Relaxed point defects in AgYTe2 (C2/m)

Each is one defect in a periodic cell, named by the atoms that it adds and removes. Nearby atoms may have rearranged, and its site needn't be the most stable one. Unless it was free, the lattice is the bulk crystal's, which may come from another functional.

One Te vacancy (Ag12Te23Y12, charge +2), loosely relaxed in r2SCAN+rVV10:
47
Lattice="4.7467 -6.6369 6.6909 4.7467 6.6369 6.6909 -11.5354 -6.6369 6.8694" pbc="T T T"
Ag -0.392 -0.001 2.717
Y -6.681 -4.369 4.967
Y 1.18 -2.411 5.006
Te -4.491 -2.207 4.979
Y 1.177 2.403 5.004
Te -0.753 -4.563 5.52
Te -0.582 -0.006 5.523
Te 2 -2.181 7.935
Te 2.005 2.176 7.934
Te 1.99 -6.634 7.967
Te -6.194 -4.497 8.087
Y -8.342 -6.637 8.297
Te 5.904 -0.002 8.519
Te -2.202 -6.639 8.603
Y -0.042 -4.443 8.616
Te -2.221 -2.246 8.591
Y -0.092 -0.004 8.603
Te 5.907 -4.437 8.667
Te 5.909 4.437 8.67
Ag -3.69 0.001 9.281
Ag -3.67 -8.821 9.435
Ag -3.669 -4.462 9.438
Ag 4.369 -2.172 9.401
Ag 4.371 2.171 9.401
Ag -6.039 -9.577 10.715
Ag -6.035 -3.699 10.712
Ag 1.621 -2.202 10.726
Ag 1.617 2.193 10.722
Ag 1.743 -6.638 10.78
Y 6.166 -0.005 11.58
Y -1.924 -6.641 11.68
Te 0.252 -4.436 11.673
Y -1.937 -2.274 11.658
Te 0.17 -0.004 11.668
Te -8.004 -11.028 11.823
Te -8.004 -2.257 11.822
Te -4.058 -0.003 12.087
Te 3.999 -2.084 12.209
Te -3.994 -8.807 12.303
Te -3.998 -4.478 12.307
Te -1.44 -6.639 14.774
Te -1.45 -2.135 14.782
Te 2.533 -4.395 15.28
Y 4.712 -2.196 15.302
Y -3.48 -8.874 15.376
Y -3.481 -4.404 15.378
Ag -1.86 -6.643 17.555

One Ag vacancy (Ag11Te24Y12, charge -1), loosely relaxed in r2SCAN+rVV10:
47
Lattice="4.7467 -6.6369 6.6909 4.7467 6.6369 6.6909 -11.5354 -6.6369 6.8694" pbc="T T T"
Te -4.555 -2.209 4.938
Y 1.419 -2.195 4.895
Y 1.42 2.193 4.894
Y -6.713 -4.427 4.965
Te -0.609 0.002 5.437
Te -0.641 -4.421 5.5
Te 2.096 -6.636 8.021
Te -6.162 -4.421 8.049
Te 1.982 -2.212 7.97
Te 1.978 2.219 7.969
Y -0.09 0.001 8.487
Te -2.258 -6.635 8.615
Y -0.025 -4.481 8.554
Te 5.881 -4.487 8.581
Te -2.23 -2.227 8.605
Te 5.881 0.003 8.571
Te 5.88 4.491 8.578
Y -8.229 -6.635 8.68
Ag 4.397 -2.254 9.382
Ag 4.393 2.26 9.378
Ag -3.76 -8.853 9.471
Ag -3.758 -4.417 9.471
Ag -3.751 0.002 9.451
Ag 1.737 -6.639 10.77
Ag 1.703 -2.221 10.766
Ag 1.698 2.215 10.767
Ag -6.433 -8.857 10.861
Ag -6.433 -4.419 10.86
Te 0.191 -4.432 11.629
Te 0.187 -0.004 11.599
Te -7.941 -11.065 11.734
Te -7.91 -6.638 11.745
Y -1.976 -6.639 11.68
Te -7.941 -2.214 11.736
Y -1.968 -2.213 11.657
Y 6.167 -0.001 11.665
Te 4.109 -2.224 12.192
Te -4.02 -8.857 12.275
Te -4.02 -4.425 12.275
Te -4.013 -0.002 12.269
Te -1.418 -2.207 14.741
Te -1.44 -6.633 14.752
Y 4.72 -2.152 15.245
Te 2.515 -4.406 15.294
Y -3.522 -8.887 15.367
Y -3.522 -4.383 15.366
Ag -1.69 -6.639 17.556

One Y vacancy (Ag12Te24Y11, charge -3), relaxed in r2SCAN+rVV10:
47
Lattice="4.7467 -6.6369 6.6909 4.7467 6.6369 6.6909 -11.5354 -6.6369 6.8694" pbc="T T T"
Ag -0.36 0 2.686
Y 1.507 -2.147 4.807
Y 1.507 2.138 4.808
Te -4.559 -2.206 4.922
Y -6.765 -4.459 5.059
Te 3.609 -0.002 5.157
Te -0.575 -4.41 5.501
Te -0.606 -0.004 5.51
Te 1.971 -6.635 7.959
Te -6.162 -4.364 8.012
Te 1.969 -2.235 7.997
Te 1.973 2.236 7.992
Te 5.955 -4.476 8.529
Te 5.951 4.476 8.523
Te -2.247 -6.639 8.619
Y -0.087 -4.418 8.576
Te -2.201 -2.184 8.641
Y -0.031 0 8.61
Te 5.893 -0.003 8.569
Ag 4.443 -2.336 9.347
Ag 4.446 2.331 9.345
Ag -3.807 -8.88 9.404
Ag -3.79 -4.393 9.401
Ag -3.793 0.002 9.552
Ag -6.583 -4.585 10.748
Ag -6.569 -8.694 10.763
Ag 1.735 -6.64 10.772
Ag 1.766 -2.225 10.797
Ag 1.761 2.214 10.794
Te 0.186 -4.439 11.614
Y 6.2 -0.004 11.569
Te -7.922 -11.055 11.67
Y -2.007 -6.64 11.681
Te -7.923 -2.23 11.678
Te 0.225 -0.006 11.656
Y -2.021 -2.186 11.751
Te -4.076 -8.846 12.212
Te -4.081 -4.436 12.206
Te 4.175 -2.241 12.196
Te -4.029 -0.003 12.326
Te -1.446 -6.635 14.721
Te -1.429 -2.261 14.705
Y -3.494 -8.904 15.298
Y -3.497 -4.372 15.291
Te 2.545 -4.449 15.331
Y 4.664 -2.22 15.268
Ag -1.657 -6.647 17.542

One Y vacancy (Ag12Te24Y11, charge -2, atomic moments summing to 0.7 μB), relaxed in r2SCAN+rVV10:
47
Lattice="4.7467 -6.6369 6.6909 4.7467 6.6369 6.6909 -11.5354 -6.6369 6.8694" pbc="T T T"
Ag -0.364 0.001 2.687
Y 1.512 -2.147 4.822
Y 1.51 2.145 4.822
Te -4.555 -2.202 4.929
Y -6.757 -4.455 5.032
Te 3.624 -0.004 5.136
Te -0.574 -4.405 5.499
Te -0.601 -0.003 5.51
Te 1.969 -6.636 7.965
Te -6.16 -4.358 8.008
Te 1.969 -2.239 8.002
Te 1.976 2.238 8
Te 5.966 -4.485 8.533
Te 5.966 4.484 8.529
Te -2.256 -6.639 8.615
Y -0.086 -4.421 8.565
Te -2.222 -2.187 8.621
Y -0.032 -0.001 8.594
Te 5.865 -0.008 8.56
Ag 4.442 -2.349 9.346
Ag 4.45 2.342 9.343
Ag -3.804 -8.877 9.41
Ag -3.789 -4.395 9.405
Ag -3.79 0 9.565
Ag -6.559 -8.706 10.76
Ag 1.739 -6.636 10.778
Ag -6.578 -4.571 10.753
Ag 1.76 -2.226 10.803
Ag 1.758 2.214 10.801
Te 0.184 -4.436 11.623
Y 6.197 -0.004 11.576
Te -7.92 -11.058 11.669
Y -2.012 -6.639 11.676
Te -7.918 -2.222 11.681
Y -2.017 -2.188 11.71
Te 0.224 -0.006 11.651
Te -4.072 -8.849 12.214
Te -4.078 -4.426 12.207
Te 4.172 -2.243 12.195
Te -4.01 -0.002 12.35
Te -1.438 -6.636 14.728
Te -1.422 -2.288 14.695
Y -3.52 -8.89 15.306
Y -3.533 -4.394 15.298
Te 2.526 -4.447 15.323
Y 4.663 -2.219 15.259
Ag -1.64 -6.642 17.559

One interstitial Te atom (Ag12Te25Y12, charge -2), loosely relaxed in r2SCAN+rVV10:
49
Lattice="4.7467 -6.6369 6.6909 4.7467 6.6369 6.6909 -11.5354 -6.6369 6.8694" pbc="T T T"
Ag -0.424 -0.143 2.688
Y 1.447 -2.36 4.947
Y -7.077 -4.596 4.95
Y 1.498 2.105 5.003
Te -4.847 -2.815 5.254
Te -0.612 -4.518 5.644
Te -0.409 -0.131 5.627
Te 2.111 -6.794 7.635
Te -6.269 -4.592 8.11
Te 1.923 -2.34 8.066
Te 1.973 2.129 8.094
Te 5.857 -0.114 8.471
Te -2.238 -6.743 8.631
Te 5.865 -4.521 8.623
Te -2.244 -2.338 8.602
Te 5.851 4.284 8.593
Y -0.112 -0.08 8.693
Y -8.269 -6.764 8.763
Y 0.123 -4.732 8.897
Ag -3.781 -8.93 9.486
Ag -3.789 -4.529 9.458
Ag 4.339 -2.297 9.455
Ag -3.74 -0.107 9.49
Ag 4.375 2.064 9.512
Ag 2.979 -4.653 10.743
Ag -6.466 -8.95 10.891
Te 1.191 -6.851 10.874
Ag -6.479 -4.566 10.894
Ag 1.642 -2.172 10.856
Ag 1.77 2.055 10.879
Y 6.079 -0.096 11.512
Y -2.284 -2.228 11.63
Te -7.963 -11.166 11.731
Y -1.708 -6.736 11.73
Te -7.952 -2.331 11.734
Te 0.035 -0.058 11.708
Te -7.945 -6.766 11.822
Te -0.104 -4.058 11.965
Te -4.059 -8.832 12.3
Te -4.05 -4.628 12.282
Te 4.109 -2.345 12.301
Te -4.278 -0.114 12.399
Te -1.437 -6.75 14.81
Te -1.508 -2.265 14.814
Te 2.48 -4.495 15.288
Y -3.494 -8.978 15.377
Y -3.489 -4.516 15.36
Y 4.852 -2.186 15.571
Ag -1.811 -6.748 17.539

One interstitial Te atom (Ag12Te25Y12, charge -1, atomic moments summing to 0.6 μB), relaxed in r2SCAN+rVV10:
49
Lattice="4.7467 -6.6369 6.6909 4.7467 6.6369 6.6909 -11.5354 -6.6369 6.8694" pbc="T T T"
Ag -0.433 -0.075 2.718
Y 1.463 -2.331 4.931
Y -7.069 -4.598 4.962
Y 1.484 2.109 4.975
Te -4.666 -2.965 5.217
Te -0.563 -4.51 5.639
Te -0.474 -0.121 5.577
Te 2.061 -6.776 7.809
Te 1.919 -2.345 8.036
Te -6.257 -4.577 8.092
Te 1.977 2.155 8.053
Te 5.874 -0.124 8.524
Te -2.302 -6.745 8.611
Te 5.887 -4.51 8.591
Te -2.225 -2.34 8.591
Te 5.851 4.32 8.585
Y -8.258 -6.755 8.733
Y -0.094 -0.067 8.662
Y 0.033 -4.699 8.866
Ag -3.793 -8.947 9.494
Ag -3.788 -4.512 9.464
Ag 4.328 -2.336 9.459
Ag -3.74 -0.13 9.477
Ag 4.42 2.078 9.471
Ag 1.762 -2.042 10.809
Ag 1.913 1.865 10.804
Ag -6.489 -8.94 10.851
Ag 2.876 -4.657 10.889
Ag -6.488 -4.54 10.868
Te 0.904 -6.935 11.154
Y -2.2 -2.238 11.635
Y 6.154 -0.081 11.584
Te -7.933 -11.156 11.743
Y -1.972 -6.742 11.733
Te 0.051 -0.056 11.697
Te -7.93 -6.747 11.796
Te -7.938 -2.32 11.758
Te 0.08 -4.032 11.903
Te -4.114 -8.89 12.31
Te -4.077 -4.549 12.286
Te 4.157 -2.308 12.319
Te -4.25 -0.147 12.343
Te -1.426 -6.739 14.763
Te -1.496 -2.285 14.775
Te 2.467 -4.506 15.294
Y -3.474 -8.962 15.394
Y -3.504 -4.518 15.367
Y 4.77 -2.23 15.584
Ag -1.816 -6.742 17.503

One interstitial Ag atom (Ag13Te24Y12, charge +1), relaxed in r2SCAN+rVV10:
49
Lattice="4.7467 -6.6369 6.6909 4.7467 6.6369 6.6909 -11.5354 -6.6369 6.8694" pbc="T T T"
Ag -0.347 0.036 2.715
Te -4.535 -2.214 4.832
Y -6.741 -4.443 4.946
Y 1.396 -2.214 4.922
Y 1.426 2.212 4.88
Te -0.633 -4.438 5.515
Te -0.638 0.007 5.515
Ag -4.668 -2.212 7.681
Te 2.012 -6.677 7.949
Te 2.017 2.265 7.946
Te 1.977 -2.207 7.977
Te -6.207 -4.524 8.067
Te 5.9 -4.42 8.504
Te 5.902 -0.002 8.504
Te 5.827 4.426 8.524
Te -2.261 -6.625 8.581
Y -0.002 -4.49 8.568
Y 0.001 0.073 8.566
Y -8.291 -6.695 8.694
Te -2.083 -2.209 8.676
Ag 4.393 -2.21 9.362
Ag 4.402 2.178 9.406
Ag -3.743 -8.846 9.466
Ag -3.747 -4.416 9.478
Ag -3.758 0.001 9.48
Ag 1.743 2.178 10.747
Ag 1.734 -6.601 10.751
Ag 1.685 -2.212 10.775
Ag -6.426 -8.852 10.887
Ag -6.459 -4.45 10.892
Y -1.994 -6.62 11.635
Te 0.199 -4.439 11.642
Te 0.202 0.016 11.637
Y 6.174 -0.004 11.571
Te -7.954 -11.052 11.734
Te -7.956 -6.653 11.737
Te -7.931 -2.213 11.702
Y -1.949 -2.212 11.741
Te 4.113 -2.216 12.156
Te -4.003 -8.851 12.275
Te -4.027 -4.419 12.271
Te -4.024 -0.012 12.276
Te -1.462 -6.533 14.752
Te -1.435 -2.211 14.779
Y 4.65 -2.21 15.171
Y -3.473 -8.848 15.345
Te 2.487 -4.432 15.274
Y -3.544 -4.366 15.383
Ag -1.7 -6.617 17.581

One interstitial Y atom (Ag12Te24Y13, charge +3), relaxed in r2SCAN+rVV10:
49
Lattice="4.7467 -6.6369 6.6909 4.7467 6.6369 6.6909 -11.5354 -6.6369 6.8694" pbc="T T T"
Ag -0.318 -0.008 2.718
Y 1.269 -2.212 4.824
Y -6.647 -4.467 4.999
Y 1.438 2.27 5.047
Te -4.524 -2.214 5.052
Te -0.613 -4.477 5.506
Te -0.613 0.051 5.505
Te 2.033 -6.612 8.024
Te 2.009 -2.206 8.011
Te 2.034 2.192 8.024
Te -6.115 -4.474 8.084
Y -8.161 -6.694 8.547
Te -2.202 -2.209 8.542
Te 5.891 4.428 8.474
Te -2.209 -6.64 8.637
Y -0.081 -4.464 8.594
Te 5.939 -4.358 8.617
Te 5.944 -0.064 8.617
Y -0.083 0.045 8.594
Ag -3.688 -8.845 9.416
Ag 4.431 2.227 9.409
Ag -3.678 -4.403 9.459
Ag -3.677 -0.018 9.462
Ag 4.334 -2.205 9.691
Ag -6.325 -8.867 10.592
Ag 1.695 -6.655 10.825
Ag 1.697 2.228 10.823
Ag -6.407 -4.42 10.872
Ag 1.701 -2.211 10.866
Te 0.228 -4.417 11.646
Y -1.969 -2.212 11.589
Te 0.227 -0.007 11.645
Te -7.927 -11 11.669
Te -7.917 -6.702 11.668
Y -1.899 -6.594 11.689
Y 6.181 -0.062 11.74
Te -7.871 -2.216 11.806
Te -3.992 -8.85 12.268
Te -4.015 -4.444 12.26
Te -4.013 0.019 12.262
Te 4.094 -2.216 12.363
Y -6.758 -8.849 13.577
Te -1.331 -2.211 14.612
Te -1.365 -6.58 14.777
Y -3.419 -4.365 15.235
Te 2.537 -4.415 15.33
Y 4.737 -2.211 15.386
Y -3.248 -8.846 15.456
Ag -1.659 -6.649 17.565

One interstitial Y atom (Ag12Te24Y13, charge +2, atomic moments summing to 0.6 μB), relaxed in r2SCAN+rVV10:
49
Lattice="4.7467 -6.6369 6.6909 4.7467 6.6369 6.6909 -11.5354 -6.6369 6.8694" pbc="T T T"
Ag -0.301 -0.012 2.739
Y 1.368 -2.213 4.895
Y -6.659 -4.463 5.001
Te -4.521 -2.215 5.038
Y 1.452 2.246 5.03
Te -0.605 -4.461 5.523
Te -0.604 0.033 5.521
Te 2.046 -6.616 8.025
Te 2.047 2.198 8.024
Te -6.127 -4.457 8.072
Te 2 -2.207 8.065
Te 5.909 4.428 8.52
Y -8.179 -6.672 8.563
Te -2.2 -6.634 8.632
Y -0.069 -4.46 8.592
Te 5.918 -4.375 8.618
Te -2.206 -2.21 8.553
Y -0.07 0.041 8.59
Te 5.921 -0.046 8.615
Ag -3.69 -8.845 9.386
Ag 4.446 2.231 9.431
Ag -3.696 -4.408 9.454
Ag -3.692 -0.012 9.457
Ag 4.334 -2.204 9.7
Ag -6.319 -8.863 10.584
Ag 1.711 -6.651 10.828
Ag 1.712 2.223 10.826
Ag -6.427 -4.409 10.854
Ag 1.708 -2.214 10.898
Te 0.217 -4.425 11.649
Y -1.979 -2.213 11.595
Te 0.218 -0.003 11.647
Te -7.903 -11.016 11.672
Te -7.896 -6.684 11.665
Y -1.911 -6.599 11.69
Y 6.198 -0.036 11.722
Te -7.891 -2.214 11.764
Te -3.981 -8.848 12.218
Te -4.026 -4.442 12.258
Te -4.027 0.014 12.26
Te 4.121 -2.214 12.368
Y -6.758 -8.848 13.577
Te -1.355 -2.212 14.608
Te -1.374 -6.599 14.76
Y -3.434 -4.389 15.253
Te 2.547 -4.42 15.324
Y -3.348 -8.845 15.389
Y 4.746 -2.211 15.379
Ag -1.679 -6.657 17.543

Te in place of one Ag atom (Ag11Te25Y12, charge +3), loosely relaxed in r2SCAN+rVV10:
48
Lattice="4.7467 -6.6369 6.6909 4.7467 6.6369 6.6909 -11.5354 -6.6369 6.8694" pbc="T T T"
Te -0.415 0.008 2.7
Y 1.492 -2.311 4.919
Y 1.496 2.313 4.924
Y -6.727 -4.448 5.024
Te -4.567 -2.221 4.959
Te -0.611 -4.457 5.477
Te -0.739 0.001 5.523
Te 1.813 -6.648 7.886
Te 1.95 -2.213 7.975
Te 1.947 2.209 7.977
Te -6.111 -4.408 8.073
Te 5.904 -4.343 8.405
Te 5.922 0.004 8.417
Te 5.906 4.351 8.405
Y -8.109 -6.636 8.648
Te -2.279 -6.635 8.6
Y -0.181 -4.348 8.594
Te -2.27 -2.169 8.607
Y -0.051 -0.002 8.729
Ag 4.381 -2.164 9.361
Ag 4.384 2.172 9.358
Ag -3.719 -8.86 9.513
Ag -3.721 -4.414 9.516
Ag -3.714 -0.004 9.566
Ag 1.575 -6.639 10.755
Ag 1.71 -2.213 10.798
Ag 1.701 2.212 10.797
Ag -6.433 -8.818 10.88
Ag -6.427 -4.457 10.88
Y 6.189 0.002 11.42
Te 0.186 -4.417 11.648
Te -7.905 -11.079 11.704
Te -8.008 -6.636 11.707
Y -1.987 -6.637 11.657
Te -7.903 -2.196 11.699
Y -1.976 -2.193 11.714
Te 0.244 -0.003 11.72
Te 4.144 -2.177 12.172
Te -4.041 -8.872 12.317
Te -4.038 -4.401 12.321
Te -4.041 -0.004 12.327
Te -1.296 -6.633 14.729
Te -1.367 -2.224 14.766
Y -3.323 -8.778 15.314
Y -3.323 -4.491 15.318
Te 2.469 -4.473 15.299
Y 4.557 -2.299 15.289
Ag -1.648 -6.635 17.533

Te in place of one Ag atom (Ag11Te25Y12, charge +1), loosely relaxed in r2SCAN+rVV10:
48
Lattice="4.7467 -6.6369 6.6909 4.7467 6.6369 6.6909 -11.5354 -6.6369 6.8694" pbc="T T T"
Te 0.202 0.005 2.953
Te -4.595 -2.227 4.925
Y 1.506 -2.186 4.881
Y 1.506 2.183 4.881
Y -6.72 -4.442 4.994
Te -0.648 -4.319 5.435
Te -0.875 0.006 5.591
Te 1.851 -6.636 7.905
Te 1.93 -2.233 7.937
Te 1.928 2.236 7.936
Te -6.147 -4.428 8.075
Y -0.149 -4.454 8.528
Te 5.934 0.004 8.51
Te -2.351 -6.635 8.617
Te -2.26 -2.186 8.604
Y -8.162 -6.634 8.745
Y -0.053 -0.003 8.658
Ag 4.354 -2.175 9.34
Ag 4.349 2.182 9.339
Ag -3.753 -8.89 9.515
Ag -3.761 -4.387 9.519
Ag -3.694 -0.002 9.575
Ag 1.513 -6.639 10.676
Ag 1.682 -2.225 10.749
Ag 1.682 2.22 10.748
Ag -6.441 -8.882 10.885
Ag -6.443 -4.394 10.886
Te 0.153 -4.414 11.62
Y 6.052 0 11.58
Te -7.971 -11.085 11.721
Y -1.986 -6.638 11.661
Te -7.973 -2.191 11.724
Y -1.972 -2.2 11.686
Te 0.238 -0.002 11.671
Te -7.833 -6.639 11.842
Te 4.098 -2.322 12.126
Te -4.025 -8.861 12.314
Te -4.028 -4.411 12.318
Te -4.019 -0.005 12.35
Te -1.305 -6.637 14.76
Te -1.397 -2.196 14.768
Te -5.6 -10.887 15.142
Te -5.604 -2.381 15.146
Y 4.595 -2.184 15.216
Te 2.487 -4.459 15.291
Y -3.342 -8.782 15.368
Y -3.337 -4.487 15.365
Ag -1.649 -6.639 17.582

Te in place of one Y atom (Ag12Te25Y11, charge +1), relaxed in r2SCAN+rVV10:
48
Lattice="4.7467 -6.6369 6.6909 4.7467 6.6369 6.6909 -11.5354 -6.6369 6.8694" pbc="T T T"
Ag -0.383 0.007 2.7
Y -6.695 -4.409 4.905
Y 1.421 -2.223 4.898
Y 1.431 2.221 4.898
Te -4.528 -2.216 4.955
Te -0.651 -4.413 5.491
Te -0.613 -0.001 5.495
Te 1.982 -6.631 7.966
Te 2.012 -2.2 7.953
Te 2.016 2.202 7.955
Te -6.207 -4.429 8.065
Te 5.969 -4.466 8.525
Y -0.075 0.001 8.542
Te 5.817 -0.002 8.495
Te 5.958 4.468 8.521
Te -8.128 -6.64 8.595
Te -2.228 -6.636 8.597
Y -0.052 -4.426 8.563
Te -2.264 -2.247 8.556
Ag 4.4 -2.249 9.391
Ag -3.684 0.005 9.393
Ag 4.402 2.246 9.391
Ag -3.781 -8.815 9.466
Ag -3.782 -4.455 9.464
Ag 1.709 -6.633 10.775
Ag 1.694 -2.213 10.758
Ag 1.688 2.209 10.758
Ag -6.347 -9.027 10.921
Ag -6.363 -4.271 10.934
Te -7.864 -6.645 11.528
Te 0.21 -4.419 11.646
Y -1.959 -2.229 11.595
Te 0.194 -0.004 11.616
Y 6.124 -0.002 11.592
Y -1.959 -6.641 11.656
Te -7.973 -11.098 11.756
Te -7.965 -2.178 11.759
Te 4.101 -2.233 12.182
Te -3.971 0.004 12.226
Te -3.976 -8.853 12.293
Te -3.979 -4.434 12.288
Te -1.393 -6.63 14.763
Te -1.463 -2.21 14.754
Te 2.49 -4.385 15.248
Y 4.7 -2.206 15.256
Y -3.5 -8.791 15.383
Y -3.511 -4.481 15.379
Ag -1.671 -6.636 17.562

Te in place of one Y atom (Ag12Te25Y11, charge -1), relaxed in r2SCAN+rVV10:
48
Lattice="4.7467 -6.6369 6.6909 4.7467 6.6369 6.6909 -11.5354 -6.6369 6.8694" pbc="T T T"
Ag -0.361 0.005 2.666
Y 1.386 -2.221 4.824
Y 1.398 2.219 4.826
Y -6.779 -4.464 4.938
Te -4.589 -2.198 4.894
Te -0.686 -4.412 5.482
Te -0.636 0.001 5.487
Te 1.957 -6.631 7.945
Te 1.992 -2.23 7.935
Te 1.99 2.232 7.94
Te -6.067 -3.986 7.982
Te 6.017 -4.502 8.536
Y -0.104 -4.422 8.536
Te 6.011 4.504 8.536
Te -2.299 -6.635 8.564
Te -2.214 -2.16 8.564
Y -0.021 0 8.557
Te 5.712 0 8.553
Te -6.859 -6.636 9.106
Ag 4.427 -2.418 9.337
Ag 4.426 2.416 9.337
Ag -3.712 -8.897 9.441
Ag -3.71 -4.365 9.434
Ag -3.803 0.003 9.532
Ag 1.711 -6.638 10.747
Ag 1.678 -2.229 10.73
Ag 1.673 2.221 10.733
Ag -6.467 -9.011 10.862
Ag -6.492 -4.293 10.9
Y -2.039 -6.64 11.627
Te 0.155 -4.444 11.581
Y -2.036 -2.177 11.625
Te 0.19 -0.005 11.648
Y 6.067 -0.002 11.594
Te -8.021 -11.12 11.73
Te -8.014 -2.152 11.725
Te -7.893 -6.645 11.898
Te -4.061 -8.856 12.234
Te -4.061 -4.426 12.226
Te 4.063 -2.234 12.172
Te -4.014 -0.004 12.319
Te -1.478 -6.633 14.712
Te -1.319 -2.655 14.667
Y 4.645 -2.21 15.227
Y -3.648 -4.492 15.35
Te 2.536 -4.469 15.262
Y -3.644 -8.776 15.352
Ag -1.655 -6.629 17.536

Te in place of one Y atom (Ag12Te25Y11, charge -3), loosely relaxed in r2SCAN+rVV10:
48
Lattice="4.7467 -6.6369 6.6909 4.7467 6.6369 6.6909 -11.5354 -6.6369 6.8694" pbc="T T T"
Ag -0.393 -0.058 2.696
Y 1.497 -2.128 4.818
Y 1.479 2.137 4.841
Te -4.611 -2.139 4.901
Y -6.807 -4.41 5.005
Te 3.585 0.023 5.178
Te -0.62 -4.331 5.513
Te -0.63 -0.009 5.514
Te 1.96 -6.576 7.948
Te -6.123 -4.016 7.992
Te 1.961 -2.225 7.989
Te 1.968 2.282 7.971
Te -6.323 -7.082 8.224
Te -2.239 -6.579 8.548
Te 5.958 -4.562 8.54
Te 5.995 4.484 8.513
Y -0.132 -4.339 8.578
Te 5.641 -0.061 8.598
Y -0.038 0.006 8.6
Te -2.191 -2.109 8.925
Ag 4.406 2.404 9.349
Ag -3.767 -4.398 9.399
Ag 4.38 -2.487 9.378
Ag -3.697 -8.763 9.469
Ag -3.881 0.157 9.483
Ag -6.637 -8.653 10.625
Ag 1.736 -6.621 10.756
Ag -6.65 -4.51 10.765
Ag 1.711 -2.203 10.802
Ag 1.763 2.365 10.763
Y -2.087 -6.584 11.633
Te 0.166 -4.445 11.559
Y 6.104 0.024 11.619
Te 0.287 0.117 11.59
Te -8.011 -11.066 11.653
Te -8.001 -2.176 11.661
Te -4.158 -8.808 12.195
Te -4.105 -4.34 12.199
Te 4.123 -2.243 12.202
Y -1.946 -1.998 12.202
Te -4.142 0.133 12.245
Te -1.511 -6.855 14.656
Te -1.151 -3.409 14.827
Y -3.727 -8.862 15.313
Y -3.782 -4.582 15.288
Te 2.599 -4.411 15.309
Y 4.678 -2.166 15.255
Ag -1.748 -6.605 17.45

Te in place of one Y atom (Ag12Te25Y11, charge -2, atomic moments summing to 0.7 μB), loosely relaxed in r2SCAN+rVV10:
48
Lattice="4.7467 -6.6369 6.6909 4.7467 6.6369 6.6909 -11.5354 -6.6369 6.8694" pbc="T T T"
Ag -0.38 -0.043 2.735
Y 1.492 2.144 4.839
Te -4.544 -2.156 4.91
Y 1.385 -2.154 4.895
Y -6.812 -4.361 5.04
Te -0.65 0.033 5.548
Te -0.642 -4.384 5.568
Te 1.989 -6.567 7.964
Te -6.049 -3.937 8.027
Te 1.98 -2.211 8.004
Te 2.019 2.245 7.96
Te -6.058 -6.99 8.173
Te 5.989 -4.586 8.54
Te 5.94 4.443 8.512
Te -2.171 -6.591 8.586
Y -0.093 -4.337 8.633
Te 5.616 -0.108 8.593
Y -0.015 0.013 8.628
Te -2.165 -2.103 8.916
Ag -3.693 -4.4 9.417
Ag 4.384 -2.545 9.396
Ag 4.427 2.331 9.414
Ag -3.643 -8.78 9.492
Ag -3.841 0.125 9.549
Ag -7.665 -8.499 9.862
Ag 1.787 2.328 10.748
Ag 1.724 -6.589 10.767
Ag -6.559 -4.474 10.806
Ag 1.72 -2.212 10.825
Te -7.999 -10.996 11.598
Te 0.169 -4.427 11.638
Y 6.144 0.027 11.63
Te 0.291 0.113 11.643
Y -2.051 -6.65 11.675
Te -7.983 -2.175 11.67
Te -7.896 -6.678 11.926
Y -1.975 -2.009 12.139
Te -4.199 -8.803 12.18
Te -4.074 -4.365 12.203
Te 4.14 -2.236 12.211
Te -4.122 0.126 12.308
Te -1.479 -6.825 14.718
Te -1.15 -3.325 14.867
Y -3.801 -4.677 15.247
Y -3.72 -8.868 15.293
Te 2.606 -4.42 15.335
Y 4.718 -2.19 15.259
Ag -1.734 -6.573 17.521

Ag in place of one Te atom (Ag13Te23Y12, charge +1), relaxed in r2SCAN+rVV10:
48
Lattice="4.7467 -6.6369 6.6909 4.7467 6.6369 6.6909 -11.5354 -6.6369 6.8694" pbc="T T T"
Ag -0.338 0.004 2.69
Y 1.345 -2.303 4.906
Te -4.52 -2.213 4.946
Y 1.36 2.292 4.905
Y -6.714 -4.406 4.989
Te -0.65 -4.482 5.49
Te -0.565 -0.002 5.49
Te 2.003 -2.163 7.917
Te 2.008 2.164 7.919
Te 1.998 -6.633 7.965
Te -6.168 -4.456 8.083
Te 5.899 -4.41 8.548
Te 5.914 0.002 8.519
Te 5.895 4.414 8.547
Y -8.266 -6.638 8.594
Te -2.216 -6.641 8.609
Y -0.052 -4.426 8.585
Te -2.244 -2.23 8.611
Y -0.098 0 8.586
Ag 4.383 -2.194 9.376
Ag -3.733 0.001 9.448
Ag 4.384 2.198 9.377
Ag -3.752 -8.836 9.484
Ag -3.742 -4.442 9.481
Ag 1.698 -2.205 10.736
Ag 1.69 2.203 10.734
Ag 1.744 -6.636 10.783
Ag -6.44 -8.827 10.859
Ag -6.484 -4.484 10.876
Te 0.222 -4.422 11.637
Te 0.195 -0.003 11.638
Y 6.194 -0.002 11.592
Te -7.89 -11.021 11.735
Y -1.967 -6.637 11.68
Te -7.882 -2.249 11.745
Y -1.977 -2.232 11.675
Ag -7.943 -6.662 11.774
Te 4.107 -2.169 12.179
Te -4.047 -8.826 12.289
Te -4.06 -4.454 12.278
Te -4.031 0.002 12.259
Te -1.4 -6.632 14.744
Te -1.422 -2.18 14.762
Te 2.509 -4.405 15.306
Y 4.702 -2.211 15.275
Y -3.44 -8.857 15.363
Y -3.448 -4.414 15.355
Ag -1.715 -6.635 17.542
